Relaxed surfaces of Sb7Cd5In9Ni21 (P-6)

Miller indices refer to the conventional cell with roughly a = 13.7 Å, c = 4.4 Å. A slab's termination, or an adsorbate's site, needn't be the most stable one. Unless it was free, the lattice is the bulk crystal's, which may come from another functional.

A (0001) slab (10 Cd, 18 In, 42 Ni and 14 Sb atoms, net moment 7.4 μB), relaxed in r2SCAN with the first 42 atoms held:
84
Lattice="13.608 0 0 -6.804 11.7848 0 0 0 21.0419" pbc="T T F"
Cd 10.677 0.545 9.411
In 7.78 1.138 9.411
Cd 1.938 2.266 9.411
In -0.978 2.77 9.411
Cd 6.804 3.928 9.411
In 3.9 4.478 9.411
In -1.924 5.621 9.411
In 8.732 6.168 9.411
In 2.898 7.308 9.411
Cd 0 7.857 9.411
Cd 7.798 8.974 9.411
In 4.894 9.552 9.411
In -0.974 10.64 9.411
In -3.916 11.247 9.411
Sb 0 0 11.631
Ni 6.789 0.007 11.631
Ni 9.218 0.824 11.631
Ni 2.421 0.852 11.631
Sb 4.843 1.712 11.631
Ni 11.659 1.671 11.631
Ni 0.474 2.528 11.631
Ni 7.275 2.518 11.631
Sb 9.704 3.338 11.631
Ni 2.908 3.39 11.631
Ni -1.47 4.196 11.631
Ni 5.347 4.225 11.631
Ni 7.789 5.041 11.631
Sb 0.967 5.054 11.631
Ni 3.415 5.902 11.631
Ni 10.207 5.876 11.631
Ni -0.977 6.73 11.631
Sb 5.865 6.735 11.631
Ni 1.464 7.574 11.631
Ni 8.285 7.572 11.631
Sb -2.91 8.421 11.631
Ni 3.906 8.414 11.631
Ni -0.487 9.266 11.631
Ni 6.332 9.262 11.631
Ni -4.852 10.111 11.631
Sb 1.944 10.095 11.631
Ni 4.378 10.931 11.631
Ni -2.435 10.96 11.631
Sb 0 0 6.824
Sb 4.854 1.692 6.817
Sb 9.716 3.357 6.817
Sb 0.971 5.051 6.82
Sb 5.843 6.735 6.817
Sb -2.916 8.419 6.82
Sb 1.945 10.1 6.82
Ni 6.797 -0.001 7.295
Ni 2.428 0.85 7.261
Ni 9.222 0.835 7.262
Ni 11.658 1.678 7.261
Ni 0.475 2.526 7.26
Ni 7.286 2.52 7.261
Ni 2.916 3.381 7.262
Ni -1.461 4.2 7.296
Ni 5.343 4.215 7.261
Ni 7.783 5.05 7.261
Ni -3.398 5.887 7.295
Ni 3.405 5.899 7.295
Ni -0.971 6.728 7.26
Ni 1.463 7.58 7.26
Ni 8.274 7.569 7.262
Ni 3.897 8.42 7.296
Ni -0.492 9.262 7.26
Ni 6.326 9.257 7.261
Ni -4.853 10.11 7.26
Ni 4.379 10.933 7.26
Ni -2.437 10.95 7.296
Cd 10.687 0.556 13.941
In 7.793 1.145 13.928
Cd 1.942 2.251 13.941
In -0.967 2.776 13.924
Cd 6.804 3.928 13.945
In 3.899 4.463 13.928
In -1.927 5.628 13.919
In 8.719 6.176 13.928
In 2.894 7.302 13.919
Cd 0 7.857 13.946
Cd 7.783 8.977 13.941
In 4.883 9.559 13.924
In -0.966 10.64 13.919
In -3.916 11.234 13.924

A (0001) slab (10 Cd, 18 In, 42 Ni and 14 Sb atoms, net moment 7.7 μB), relaxed in r2SCAN with the first 42 atoms held:
84
Lattice="13.608 0 0 -6.804 11.7848 0 0 0 21.0419" pbc="T T F"
Sb 0 0 5.574
Sb 4.854 1.692 5.567
Sb 9.716 3.357 5.567
Sb 0.971 5.051 5.57
Sb 5.843 6.735 5.567
Sb -2.916 8.419 5.57
Sb 1.945 10.1 5.57
Ni 6.797 -0.001 6.045
Ni 2.428 0.85 6.011
Ni 9.222 0.835 6.012
Ni 11.658 1.678 6.011
Ni 0.475 2.526 6.01
Ni 7.286 2.52 6.011
Ni 2.916 3.381 6.012
Ni -1.461 4.2 6.046
Ni 5.343 4.215 6.011
Ni 7.783 5.05 6.011
Ni -3.398 5.887 6.045
Ni 3.405 5.899 6.045
Ni -0.971 6.728 6.01
Ni 1.463 7.58 6.01
Ni 8.274 7.569 6.012
Ni 3.897 8.42 6.046
Ni -0.492 9.262 6.01
Ni 6.326 9.257 6.011
Ni -4.853 10.11 6.01
Ni 4.379 10.933 6.01
Ni -2.437 10.95 6.046
Cd 10.677 0.545 8.161
In 7.78 1.138 8.161
Cd 1.938 2.266 8.161
In -0.978 2.77 8.161
Cd 6.804 3.928 8.161
In 3.9 4.478 8.161
In -1.924 5.621 8.161
In 8.732 6.168 8.161
In 2.898 7.308 8.161
Cd 0 7.857 8.161
Cd 7.798 8.974 8.161
In 4.894 9.552 8.161
In -0.974 10.64 8.161
In -3.916 11.247 8.161
Ni -1.459 4.202 10.35
Ni 3.895 8.42 10.35
Ni -2.436 10.948 10.35
Ni 6.803 0.003 10.354
Ni 9.229 0.839 10.379
Ni 2.425 0.851 10.379
Ni 11.658 1.675 10.379
Ni 0.483 2.524 10.382
Ni 7.286 2.526 10.381
Ni 2.916 3.373 10.379
Ni 5.349 4.212 10.381
Ni 7.777 5.047 10.381
Ni 3.405 5.892 10.354
Ni 10.204 5.89 10.354
Ni -0.969 6.735 10.375
Ni 1.456 7.578 10.375
Ni 8.267 7.573 10.379
Ni -0.486 9.257 10.375
Ni 6.328 9.259 10.379
Ni -4.859 10.105 10.382
Ni 4.377 10.941 10.382
Sb 0 0 10.488
Sb 4.856 1.69 10.567
Sb 9.716 3.361 10.567
Sb 0.972 5.049 10.552
Sb 5.839 6.734 10.567
Sb -2.917 8.419 10.552
Sb 1.945 10.102 10.552
Cd 10.693 0.559 12.71
In 7.796 1.144 12.703
Cd 1.942 2.245 12.71
In -0.965 2.778 12.692
Cd 6.804 3.928 12.719
In 3.897 4.462 12.703
In -1.928 5.626 12.682
In 8.719 6.179 12.703
In 2.896 7.302 12.682
Cd 0 7.857 12.714
Cd 7.777 8.98 12.71
In 4.881 9.56 12.692
In -0.968 10.641 12.682
In -3.916 11.231 12.692

A (0001) slab (10 Cd, 18 In, 42 Ni and 14 Sb atoms, net moment 7.5 μB), relaxed in r2SCAN with the first 42 atoms held:
84
Lattice="13.608 0 0 -6.804 11.7848 0 0 0 21.0419" pbc="T T F"
Cd 6.804 3.928 5.847
Cd 0 7.857 5.846
Cd 10.687 0.556 5.851
In 7.793 1.145 5.864
Cd 1.942 2.251 5.851
In -0.967 2.776 5.868
In 3.899 4.463 5.864
In -1.927 5.628 5.872
In 8.719 6.176 5.864
In 2.894 7.302 5.872
Cd 7.783 8.977 5.851
In 4.883 9.559 5.868
In -0.966 10.64 5.872
In -3.916 11.234 5.868
Sb 0 0 8.161
Ni 6.789 0.007 8.161
Ni 9.218 0.824 8.161
Ni 2.421 0.852 8.161
Sb 4.843 1.712 8.161
Ni 11.659 1.671 8.161
Ni 0.474 2.528 8.161
Ni 7.275 2.518 8.161
Sb 9.704 3.338 8.161
Ni 2.908 3.39 8.161
Ni -1.47 4.196 8.161
Ni 5.347 4.225 8.161
Ni 7.789 5.041 8.161
Sb 0.967 5.054 8.161
Ni 3.415 5.902 8.161
Ni 10.207 5.876 8.161
Ni -0.977 6.73 8.161
Sb 5.865 6.735 8.161
Ni 1.464 7.574 8.161
Ni 8.285 7.572 8.161
Sb -2.91 8.421 8.161
Ni 3.906 8.414 8.161
Ni -0.487 9.266 8.161
Ni 6.332 9.262 8.161
Ni -4.852 10.111 8.161
Sb 1.944 10.095 8.161
Ni 4.378 10.931 8.161
Ni -2.435 10.96 8.161
Cd 10.679 0.549 10.388
In 7.793 1.15 10.393
Cd 1.94 2.262 10.388
In -0.971 2.761 10.392
Cd 6.804 3.928 10.391
In 3.904 4.461 10.393
In -1.923 5.627 10.382
In 8.716 6.173 10.393
In 2.892 7.306 10.382
Cd 0 7.857 10.387
Cd 7.793 8.974 10.388
In 4.898 9.563 10.392
In -0.97 10.636 10.382
In -3.927 11.245 10.392
Ni 6.8 -0.001 12.497
Ni 2.428 0.848 12.541
Ni 9.226 0.838 12.541
Ni 11.66 1.679 12.541
Ni 0.478 2.525 12.542
Ni 7.289 2.522 12.542
Ni 2.916 3.376 12.541
Ni -1.459 4.201 12.496
Ni 5.344 4.212 12.542
Ni 7.78 5.051 12.542
Ni -3.399 5.889 12.497
Ni 3.404 5.896 12.497
Ni -0.971 6.729 12.535
Ni 1.462 7.58 12.535
Ni 8.269 7.571 12.541
Ni 3.895 8.42 12.496
Ni -0.491 9.261 12.535
Ni 6.324 9.258 12.541
Ni -4.856 10.109 12.542
Ni -2.436 10.948 12.496
Ni 4.378 10.936 12.542
Sb 0 0 12.977
Sb 4.856 1.689 12.983
Sb 9.717 3.361 12.983
Sb 0.971 5.05 12.978
Sb 5.839 6.735 12.983
Sb -2.916 8.418 12.978
Sb 1.945 10.101 12.978

A (0001) slab with H added as an adsorbate (10 Cd, 1 H, 18 In, 42 Ni and 14 Sb atoms, net moment 8.7 μB), relaxed in r2SCAN with the first 42 atoms held:
85
Lattice="13.608 0 0 -6.804 11.7848 0 0 0 21.0419" pbc="T T F"
Cd 6.804 3.928 5.847
Cd 0 7.857 5.846
Cd 10.687 0.556 5.851
In 7.793 1.145 5.864
Cd 1.942 2.251 5.851
In -0.967 2.776 5.868
In 3.899 4.463 5.864
In -1.927 5.628 5.872
In 8.719 6.176 5.864
In 2.894 7.302 5.872
Cd 7.783 8.977 5.851
In 4.883 9.559 5.868
In -0.966 10.64 5.872
In -3.916 11.234 5.868
Sb 0 0 8.161
Ni 6.789 0.007 8.161
Ni 9.218 0.824 8.161
Ni 2.421 0.852 8.161
Sb 4.843 1.712 8.161
Ni 11.659 1.671 8.161
Ni 0.474 2.528 8.161
Ni 7.275 2.518 8.161
Sb 9.704 3.338 8.161
Ni 2.908 3.39 8.161
Ni -1.47 4.196 8.161
Ni 5.347 4.225 8.161
Ni 7.789 5.041 8.161
Sb 0.967 5.054 8.161
Ni 3.415 5.902 8.161
Ni 10.207 5.876 8.161
Ni -0.977 6.73 8.161
Sb 5.865 6.735 8.161
Ni 1.464 7.574 8.161
Ni 8.285 7.572 8.161
Sb -2.91 8.421 8.161
Ni 3.906 8.414 8.161
Ni -0.487 9.266 8.161
Ni 6.332 9.262 8.161
Ni -4.852 10.111 8.161
Sb 1.944 10.095 8.161
Ni 4.378 10.931 8.161
Ni -2.435 10.96 8.161
Cd 10.682 0.549 10.389
In 7.796 1.151 10.397
Cd 1.936 2.254 10.389
In -0.974 2.769 10.397
Cd 6.807 3.928 10.39
In 3.902 4.449 10.397
In -1.924 5.631 10.385
In 8.712 6.18 10.402
In 2.902 7.303 10.385
Cd 0.009 7.857 10.387
Cd 7.793 8.972 10.405
In 4.907 9.563 10.401
In -0.968 10.639 10.385
In -3.93 11.235 10.401
Ni 6.802 -0.001 12.498
Ni 2.421 0.839 12.542
Ni 9.23 0.837 12.54
Ni 11.644 1.694 12.542
Ni 0.475 2.544 12.544
Ni 7.291 2.522 12.542
Ni 2.913 3.361 12.541
Ni -1.464 4.212 12.499
Ni 5.341 4.185 12.54
Ni 7.779 5.055 12.542
Ni -3.4 5.898 12.498
Ni 3.395 5.88 12.497
Ni -0.95 6.726 12.536
Ni 1.478 7.577 12.537
Ni 3.909 8.415 12.498
Ni -0.461 9.269 12.536
Ni -2.437 10.942 12.496
Ni 4.386 10.933 12.542
Ni 8.276 7.556 12.599
Ni 6.312 9.263 12.602
Ni -4.839 10.114 12.601
Sb -0.018 0.052 12.999
Sb 4.855 1.673 13.001
Sb 9.711 3.372 13.002
Sb 0.975 5.05 13.001
Sb 5.805 6.688 13.002
Sb -2.855 8.407 12.993
Sb 1.961 10.103 12.996
H 7.788 8.976 13.301

A (0001) slab with H added as an adsorbate (10 Cd, 1 H, 18 In, 42 Ni and 14 Sb atoms, net moment 8.7 μB), relaxed in r2SCAN with the first 42 atoms held:
85
Lattice="13.608 0 0 -6.804 11.7848 0 0 0 21.0419" pbc="T T F"
Cd 6.804 3.928 5.847
Cd 0 7.857 5.846
Cd 10.687 0.556 5.851
In 7.793 1.145 5.864
Cd 1.942 2.251 5.851
In -0.967 2.776 5.868
In 3.899 4.463 5.864
In -1.927 5.628 5.872
In 8.719 6.176 5.864
In 2.894 7.302 5.872
Cd 7.783 8.977 5.851
In 4.883 9.559 5.868
In -0.966 10.64 5.872
In -3.916 11.234 5.868
Sb 0 0 8.161
Ni 6.789 0.007 8.161
Ni 9.218 0.824 8.161
Ni 2.421 0.852 8.161
Sb 4.843 1.712 8.161
Ni 11.659 1.671 8.161
Ni 0.474 2.528 8.161
Ni 7.275 2.518 8.161
Sb 9.704 3.338 8.161
Ni 2.908 3.39 8.161
Ni -1.47 4.196 8.161
Ni 5.347 4.225 8.161
Ni 7.789 5.041 8.161
Sb 0.967 5.054 8.161
Ni 3.415 5.902 8.161
Ni 10.207 5.876 8.161
Ni -0.977 6.73 8.161
Sb 5.865 6.735 8.161
Ni 1.464 7.574 8.161
Ni 8.285 7.572 8.161
Sb -2.91 8.421 8.161
Ni 3.906 8.414 8.161
Ni -0.487 9.266 8.161
Ni 6.332 9.262 8.161
Ni -4.852 10.111 8.161
Sb 1.944 10.095 8.161
Ni 4.378 10.931 8.161
Ni -2.435 10.96 8.161
Cd 10.676 0.549 10.389
In 7.789 1.149 10.396
Cd 1.948 2.244 10.398
In -0.964 2.754 10.395
Cd 6.809 3.933 10.39
In 3.903 4.458 10.395
In -1.917 5.618 10.385
In 8.719 6.179 10.396
In 2.895 7.305 10.385
Cd 0.002 7.859 10.387
Cd 7.801 8.986 10.398
In 4.899 9.562 10.395
In -0.98 10.638 10.395
In -3.923 11.243 10.408
Ni 6.794 0.002 12.501
Ni 9.218 0.836 12.54
Ni 11.647 1.679 12.544
Ni 0.483 2.513 12.544
Ni 7.305 2.535 12.541
Ni 2.923 3.367 12.539
Ni -1.449 4.189 12.498
Ni 5.353 4.234 12.54
Ni 7.788 5.06 12.542
Ni 3.408 5.894 12.498
Ni 10.217 5.868 12.497
Ni -0.951 6.71 12.535
Ni 1.464 7.574 12.537
Ni 8.281 7.577 12.54
Ni 3.897 8.418 12.499
Ni -0.492 9.26 12.54
Ni 6.33 9.262 12.542
Ni 4.356 10.927 12.543
Ni 2.434 0.854 12.605
Ni -4.858 10.1 12.603
Ni -2.426 10.942 12.564
Sb 13.559 0.005 12.995
Sb 4.897 1.733 12.997
Sb 9.722 3.36 13.005
Sb 0.984 5.037 12.994
Sb 5.846 6.747 12.998
Sb -2.89 8.36 12.993
Sb 1.932 10.095 12.997
H -3.879 11.227 13.334

A (0001) slab with S added as an adsorbate (10 Cd, 18 In, 42 Ni, 1 S and 14 Sb atoms, net moment 9.6 μB), relaxed in r2SCAN with the first 42 atoms held:
85
Lattice="13.608 0 0 -6.804 11.7848 0 0 0 21.0419" pbc="T T F"
Cd 6.804 3.928 5.847
Cd 0 7.857 5.846
Cd 10.687 0.556 5.851
In 7.793 1.145 5.864
Cd 1.942 2.251 5.851
In -0.967 2.776 5.868
In 3.899 4.463 5.864
In -1.927 5.628 5.872
In 8.719 6.176 5.864
In 2.894 7.302 5.872
Cd 7.783 8.977 5.851
In 4.883 9.559 5.868
In -0.966 10.64 5.872
In -3.916 11.234 5.868
Sb 0 0 8.161
Ni 6.789 0.007 8.161
Ni 9.218 0.824 8.161
Ni 2.421 0.852 8.161
Sb 4.843 1.712 8.161
Ni 11.659 1.671 8.161
Ni 0.474 2.528 8.161
Ni 7.275 2.518 8.161
Sb 9.704 3.338 8.161
Ni 2.908 3.39 8.161
Ni -1.47 4.196 8.161
Ni 5.347 4.225 8.161
Ni 7.789 5.041 8.161
Sb 0.967 5.054 8.161
Ni 3.415 5.902 8.161
Ni 10.207 5.876 8.161
Ni -0.977 6.73 8.161
Sb 5.865 6.735 8.161
Ni 1.464 7.574 8.161
Ni 8.285 7.572 8.161
Sb -2.91 8.421 8.161
Ni 3.906 8.414 8.161
Ni -0.487 9.266 8.161
Ni 6.332 9.262 8.161
Ni -4.852 10.111 8.161
Sb 1.944 10.095 8.161
Ni 4.378 10.931 8.161
Ni -2.435 10.96 8.161
Cd 10.687 0.56 10.38
In 7.791 1.155 10.388
Cd 1.946 2.249 10.38
In -0.966 2.772 10.388
Cd 6.804 3.928 10.383
In 3.909 4.46 10.388
In -1.917 5.642 10.392
In 8.712 6.17 10.388
In 2.877 7.304 10.392
Cd 0 7.857 10.443
Cd 7.779 8.975 10.38
In 4.887 9.562 10.388
In -0.96 10.624 10.392
In -3.921 11.236 10.388
Ni 6.818 0.013 12.495
Ni 2.436 0.832 12.533
Ni 9.247 0.899 12.525
Ni 11.67 1.694 12.533
Ni 0.489 2.48 12.531
Ni 7.293 2.533 12.533
Ni 2.96 3.327 12.525
Ni -1.446 4.197 12.498
Ni 5.351 4.203 12.533
Ni 7.768 5.05 12.533
Ni 3.406 5.874 12.495
Ni 10.188 5.899 12.496
Ni 8.205 7.559 12.525
Ni 3.892 8.435 12.498
Ni 6.306 9.26 12.533
Ni -4.901 10.122 12.531
Ni -2.447 10.939 12.498
Ni 4.412 10.968 12.531
Ni -1.017 6.703 12.653
Ni 1.507 7.552 12.653
Ni -0.49 9.314 12.652
Sb 1.015 4.935 12.945
Sb -3.037 8.438 12.945
Sb 2.022 10.196 12.944
Sb 0 0 13.012
Sb 4.881 1.669 12.997
Sb 9.723 3.392 12.996
Sb 5.809 6.725 12.997
S 0 7.857 14.181

A (0001) slab with S added as an adsorbate (10 Cd, 18 In, 42 Ni, 1 S and 14 Sb atoms, net moment 9.7 μB), relaxed in r2SCAN with the first 42 atoms held:
85
Lattice="13.608 0 0 -6.804 11.7848 0 0 0 21.0419" pbc="T T F"
Cd 6.804 3.928 5.847
Cd 0 7.857 5.846
Cd 10.687 0.556 5.851
In 7.793 1.145 5.864
Cd 1.942 2.251 5.851
In -0.967 2.776 5.868
In 3.899 4.463 5.864
In -1.927 5.628 5.872
In 8.719 6.176 5.864
In 2.894 7.302 5.872
Cd 7.783 8.977 5.851
In 4.883 9.559 5.868
In -0.966 10.64 5.872
In -3.916 11.234 5.868
Sb 0 0 8.161
Ni 6.789 0.007 8.161
Ni 9.218 0.824 8.161
Ni 2.421 0.852 8.161
Sb 4.843 1.712 8.161
Ni 11.659 1.671 8.161
Ni 0.474 2.528 8.161
Ni 7.275 2.518 8.161
Sb 9.704 3.338 8.161
Ni 2.908 3.39 8.161
Ni -1.47 4.196 8.161
Ni 5.347 4.225 8.161
Ni 7.789 5.041 8.161
Sb 0.967 5.054 8.161
Ni 3.415 5.902 8.161
Ni 10.207 5.876 8.161
Ni -0.977 6.73 8.161
Sb 5.865 6.735 8.161
Ni 1.464 7.574 8.161
Ni 8.285 7.572 8.161
Sb -2.91 8.421 8.161
Ni 3.906 8.414 8.161
Ni -0.487 9.266 8.161
Ni 6.332 9.262 8.161
Ni -4.852 10.111 8.161
Sb 1.944 10.095 8.161
Ni 4.378 10.931 8.161
Ni -2.435 10.96 8.161
Cd 10.647 0.553 10.406
Cd 1.926 2.259 10.38
In -0.983 2.76 10.389
Cd 6.822 3.895 10.409
In 3.914 4.447 10.39
In -1.914 5.639 10.375
In 8.709 6.175 10.39
In 2.9 7.288 10.376
Cd 0.006 7.873 10.381
Cd 7.79 8.974 10.382
In 4.899 9.566 10.388
In -0.96 10.662 10.399
In -3.927 11.239 10.389
In 7.793 1.148 10.452
Ni 2.361 0.835 12.529
Ni 11.652 1.695 12.545
Ni 0.458 2.527 12.533
Ni 2.868 3.388 12.528
Ni -1.428 4.234 12.483
Ni 5.334 4.198 12.545
Ni 7.799 5.06 12.542
Ni -3.379 5.948 12.481
Ni 3.413 5.877 12.489
Ni -0.963 6.746 12.527
Ni 1.472 7.526 12.525
Ni 8.274 7.58 12.532
Ni 3.936 8.368 12.482
Ni 6.328 9.246 12.534
Ni -0.473 9.256 12.543
Ni -4.869 10.105 12.535
Ni 4.378 10.912 12.541
Ni -2.46 10.957 12.5
Ni -0.049 11.771 12.619
Ni 9.269 0.804 12.677
Ni 7.297 2.569 12.683
Sb 1.991 9.979 12.946
Sb 4.73 1.709 12.952
Sb 9.797 3.461 12.969
Sb 0.968 5.048 13.003
Sb 5.861 6.713 12.994
Sb -2.909 8.446 12.993
Sb 6.773 11.774 12.992
S 7.751 1.083 14.205
